Relaxed point defects in RbBi2Br7 (P-1)

Each is one defect in a periodic cell, named by the atoms that it adds and removes. Nearby atoms may have rearranged, and its site needn't be the most stable one. Unless it was free, the lattice is the bulk crystal's, which may come from another functional.

One interstitial H atom (Bi12Br42HRb6, charge +1), loosely relaxed in r2SCAN+rVV10:
61
Lattice="1.1518 6.8816 -10.0924 9.6403 9.282 0.0138 12.739 -9.2366 -0.0619" pbc="T T T"
Br 7.936 11.754 -9.602
Br 15.39 11.793 -9.595
Br 13.193 2.565 -9.548
Br 13.658 8.209 -9.361
Br 11.463 -1.015 -9.329
Br 6.111 8.179 -9.24
Bi 18.253 3.938 -8.909
Bi 12.875 13.09 -8.861
Bi 10.693 3.87 -8.82
Br 15.756 5.267 -8.465
Br 8.242 5.269 -8.357
Br 10.423 14.465 -8.405
Rb 15.199 -0.65 -8.326
Rb 17.428 8.631 -8.204
Rb 9.943 8.724 -8.222
Br 4.399 5.644 -7.078
Br 11.883 5.789 -7.082
Br 19.391 5.801 -7.112
Br 10.408 1.574 -6.783
Br 17.929 1.668 -6.845
Br 12.591 10.794 -6.809
Br 14.194 2.122 -5.797
Bi 14.402 5.253 -5.767
Br 8.844 11.463 -5.776
Bi 12.328 -3.998 -5.706
Br 6.643 2.139 -5.746
Bi 6.925 5.047 -5.67
Br 12.84 -1.365 -5.55
Br 14.836 7.871 -5.615
Br 7.065 7.88 -5.444
H 18.045 -1.163 -5.057
Br 16.45 -0.987 -4.699
Br 8.715 -0.945 -4.483
Bi 16.6 1.92 -4.45
Br 10.708 8.301 -4.547
Bi 9.091 1.686 -4.351
Br 16.886 4.766 -4.378
Bi 11.212 10.939 -4.409
Br 14.681 -4.532 -4.328
Br 9.34 4.808 -4.334
Br 10.927 -3.888 -3.315
Br 5.596 5.231 -3.263
Br 13.119 5.365 -3.321
Br 11.653 1.187 -3.059
Br 4.137 1.119 -2.997
Br 19.118 1.275 -3.041
Rb 6.104 -1.698 -1.885
Br 15.293 1.676 -1.759
Rb 8.342 7.539 -1.839
Br 13.089 -7.537 -1.71
Rb 13.36 -1.705 -1.746
Br 7.774 1.663 -1.638
Bi 10.636 -6.172 -1.255
Bi 12.829 3.058 -1.284
Bi 5.274 2.982 -1.205
Br 17.426 -1.261 -0.863
Br 9.835 -1.297 -0.764
Br 12.056 7.942 -0.782
Br 10.322 4.348 -0.555
Br 8.127 -4.855 -0.499
Br 15.592 -4.834 -0.507

One interstitial H atom (Bi12Br42HRb6, charge -1), loosely relaxed in r2SCAN+rVV10:
61
Lattice="1.1518 6.8816 -10.0924 9.6403 9.282 0.0138 12.739 -9.2366 -0.0619" pbc="T T T"
Br 13.305 2.183 -9.755
Br 15.426 11.879 -9.671
Br 7.927 11.782 -9.573
Br 20.908 8.174 -9.403
Br 6.105 8.212 -9.31
Br 13.766 8.436 -9.188
Bi 18.14 3.861 -8.937
Bi 12.915 13.119 -8.832
Br 15.696 5.263 -8.586
Bi 11.351 4.037 -8.474
Br 8.292 5.229 -8.452
Br 10.433 14.472 -8.428
Rb 15.149 -0.647 -8.216
Rb 17.409 8.733 -8.206
Rb 9.625 8.851 -8.124
H 13.096 4.07 -7.71
Br 4.397 5.699 -7.066
Br 19.272 5.727 -7.144
Br 17.82 1.575 -6.902
Br 10.434 1.524 -6.763
Br 11.476 6.302 -6.824
Br 12.448 10.89 -6.748
Bi 7.069 5.149 -5.883
Bi 14.145 5.246 -5.947
Bi 12.209 -4.036 -5.755
Br 6.704 2.059 -5.847
Br 14.068 2.095 -5.793
Br 12.56 -1.39 -5.688
Br 14.796 7.848 -5.676
Br 7.359 7.799 -5.581
Br 8.794 11.414 -5.612
Br 16.134 -0.956 -4.61
Br 8.673 -1.029 -4.465
Bi 16.482 1.718 -4.464
Br 16.605 4.757 -4.544
Br 14.611 -4.411 -4.388
Bi 9.059 1.623 -4.386
Br 9.348 4.679 -4.308
Br 10.836 8.397 -4.27
Bi 11.205 11.021 -4.234
Br 10.871 -3.889 -3.351
Br 5.647 5.175 -3.368
Br 13.004 5.308 -3.399
Br 4.229 1.141 -3.056
Br 19.006 1.092 -3.118
Br 11.631 1.143 -2.963
Rb 13.74 -1.779 -2.079
Rb 6.092 -1.894 -2.027
Rb 8.217 7.495 -1.954
Br 13.012 -7.669 -1.684
Br 15.29 1.699 -1.695
Br 7.835 1.53 -1.597
Bi 10.452 -6.223 -1.322
Bi 5.388 2.995 -1.29
Bi 12.823 3.073 -1.272
Br 17.354 -1.368 -0.918
Br 12.094 7.937 -0.772
Br 15.637 -4.917 -0.652
Br 8.228 -4.766 -0.521
Br 10.565 -1.286 -0.522
Br 10.32 4.378 -0.526

One interstitial H atom (Bi12Br42HRb6, charge -3), loosely relaxed in r2SCAN+rVV10:
61
Lattice="1.1518 6.8816 -10.0924 9.6403 9.282 0.0138 12.739 -9.2366 -0.0619" pbc="T T T"
Br 15.476 11.731 -9.754
Br 8.024 11.486 -9.594
Br 13.229 2.602 -9.467
Br 6.01 8.164 -9.367
Br 13.465 8.21 -9.349
Br 11.783 -0.953 -9.187
Bi 12.922 13.142 -8.956
Bi 10.684 3.76 -8.802
Br 10.554 14.429 -8.698
Br 15.615 5.271 -8.469
Bi 18.983 4.269 -8.41
Br 8.158 5.105 -8.388
Rb 9.961 8.551 -8.18
Rb 16.738 8.961 -8.173
Rb 14.975 -0.691 -7.883
Br 4.404 5.723 -7.127
Br 11.798 5.617 -7.004
Br 18.781 6.708 -7.049
Br 17.767 1.567 -6.879
Br 12.677 10.862 -6.915
Br 10.208 1.471 -6.791
Bi 21.044 4.917 -6.251
Br 8.933 11.257 -5.98
Bi 14.536 5.16 -5.918
Br 14.164 2.098 -5.699
H 19.442 4.134 -5.664
Bi 6.92 5.222 -5.653
Br 7.342 7.867 -5.665
Br 12.584 -1.528 -5.566
Br 6.601 2.164 -5.643
Br 14.744 7.822 -5.534
Br 14.654 -4.655 -4.563
Br 10.909 8.294 -4.623
Br 16.302 -0.973 -4.484
Bi 11.304 11.086 -4.469
Bi 16.642 1.696 -4.424
Bi 9.024 1.689 -4.255
Br 9.334 4.792 -4.306
Br 16.848 4.773 -4.349
Br 8.57 -0.92 -4.163
Br 13.089 5.145 -3.364
Br 5.667 5.449 -3.215
Br 4.156 1.144 -3.076
Br 11.638 1.07 -3.064
Br 19.261 1.299 -3.126
Br 11.007 -3.943 -2.996
Rb 13.741 -2.049 -2.337
Rb 8.609 7.632 -2.064
Rb 6.031 -1.728 -1.902
Br 13.229 -7.512 -1.782
Br 15.27 1.471 -1.643
Br 7.774 1.713 -1.615
Bi 12.838 2.968 -1.37
Bi 10.762 -6.146 -1.254
Bi 5.141 3.134 -1.206
Br 12.264 7.892 -0.951
Br 9.747 -1.296 -0.648
Br 18.207 -1.233 -0.605
Br 10.392 4.365 -0.632
Br 8.164 -5.016 -0.494
Br 15.649 -4.722 -0.519

One interstitial H atom (Bi12Br42HRb6, charge -2, atomic moments summing to 0.7 μB), loosely relaxed in r2SCAN+rVV10:
61
Lattice="1.1518 6.8816 -10.0924 9.6403 9.282 0.0138 12.739 -9.2366 -0.0619" pbc="T T T"
Br 8.165 11.64 -9.825
Br 13.318 2.193 -9.742
Br 15.414 11.88 -9.575
Br 20.858 8.199 -9.398
Br 6.13 8.252 -9.304
Br 13.803 8.388 -9.107
Bi 18.236 3.885 -9.001
Bi 12.882 13.11 -8.825
Bi 11.323 4.029 -8.497
Br 8.256 5.226 -8.497
Br 15.697 5.193 -8.378
Br 10.401 14.495 -8.44
Rb 15.214 -0.579 -8.201
Rb 9.646 8.864 -8.176
Rb 17.306 8.638 -8.136
H 13.039 4.088 -7.685
Br 4.388 5.705 -7.084
Br 19.262 5.765 -7.121
Br 17.867 1.682 -6.922
Br 10.41 1.544 -6.777
Br 11.344 6.286 -6.815
Br 12.492 10.909 -6.707
Bi 14.036 5.318 -6.003
Bi 7.058 5.12 -5.905
Bi 12.182 -3.999 -5.771
Br 6.702 2.033 -5.794
Br 14.096 2.106 -5.849
Br 12.584 -1.358 -5.676
Br 8.822 11.449 -5.711
Br 7.354 7.772 -5.606
Br 14.689 7.896 -5.524
Br 16.174 -0.91 -4.645
Br 8.687 -1.062 -4.511
Bi 16.487 1.791 -4.499
Br 16.521 4.797 -4.537
Br 14.595 -4.396 -4.38
Bi 9.082 1.582 -4.36
Br 9.297 4.657 -4.264
Br 10.789 8.417 -4.278
Bi 11.192 11.043 -4.227
Br 5.577 5.151 -3.45
Br 10.876 -3.887 -3.345
Br 19.075 1.164 -3.197
Br 12.916 5.212 -3.214
Br 4.142 1.107 -3.028
Br 11.663 1.16 -2.968
Rb 5.989 -1.962 -2.058
Rb 13.868 -1.73 -1.996
Rb 8.188 7.471 -1.985
Br 13.007 -7.663 -1.658
Br 15.343 1.701 -1.707
Br 7.819 1.338 -1.637
Bi 10.445 -6.213 -1.319
Bi 5.449 2.99 -1.323
Bi 12.857 3.076 -1.227
Br 17.498 -1.345 -1.004
Br 15.727 -4.909 -0.688
Br 12.063 7.947 -0.749
Br 8.211 -4.748 -0.555
Br 10.63 -1.28 -0.516
Br 10.342 4.297 -0.469

One interstitial H atom (Bi12Br42HRb6, atomic moments summing to 0.7 μB), loosely relaxed in r2SCAN+rVV10:
61
Lattice="1.1518 6.8816 -10.0924 9.6403 9.282 0.0138 12.739 -9.2366 -0.0619" pbc="T T T"
Br 13.699 2.294 -9.794
Br 7.94 11.838 -9.58
Br 15.4 11.825 -9.572
Br 11.449 -1.024 -9.317
Br 6.097 8.337 -9.262
Br 13.662 8.27 -9.288
H 12.394 2.983 -9.1
Bi 18.182 3.92 -8.914
Bi 12.911 13.143 -8.802
Bi 10.582 3.923 -8.674
Br 15.678 5.233 -8.471
Br 7.991 5.468 -8.462
Br 10.412 14.466 -8.4
Rb 15.214 -0.709 -8.179
Rb 9.804 8.681 -8.087
Rb 17.382 8.674 -8.147
Br 19.305 5.768 -7.116
Br 4.308 5.716 -6.959
Br 11.825 5.842 -7.034
Br 17.802 1.639 -6.866
Br 10.481 1.535 -6.75
Br 12.571 10.833 -6.785
Br 6.724 2.144 -5.806
Br 14.078 2.187 -5.766
Bi 12.238 -4.063 -5.728
Bi 6.95 5.254 -5.727
Bi 14.418 5.286 -5.71
Br 8.848 11.372 -5.696
Br 12.612 -1.417 -5.626
Br 14.821 7.919 -5.612
Br 7.303 7.897 -5.514
Br 8.719 -0.951 -4.49
Br 16.133 -0.886 -4.527
Br 10.904 8.3 -4.462
Bi 9.08 1.697 -4.37
Bi 16.478 1.768 -4.441
Br 9.359 4.781 -4.357
Br 16.823 4.83 -4.353
Br 14.593 -4.481 -4.31
Bi 11.263 10.94 -4.347
Br 10.872 -3.933 -3.32
Br 5.62 5.349 -3.267
Br 13.126 5.406 -3.268
Br 4.225 1.162 -3.008
Br 11.646 1.163 -2.966
Br 19.073 1.178 -3.034
Rb 6.218 -1.739 -1.952
Rb 13.632 -1.673 -2.013
Rb 8.349 7.458 -1.95
Br 13.051 -7.717 -1.723
Br 15.3 1.778 -1.671
Br 7.865 1.632 -1.601
Bi 10.608 -6.287 -1.327
Bi 5.402 3.051 -1.269
Bi 12.803 3.079 -1.238
Br 17.346 -1.223 -0.823
Br 15.688 -4.824 -0.684
Br 9.934 -1.373 -0.691
Br 12.127 7.998 -0.706
Br 8.205 -4.882 -0.462
Br 10.319 4.415 -0.493
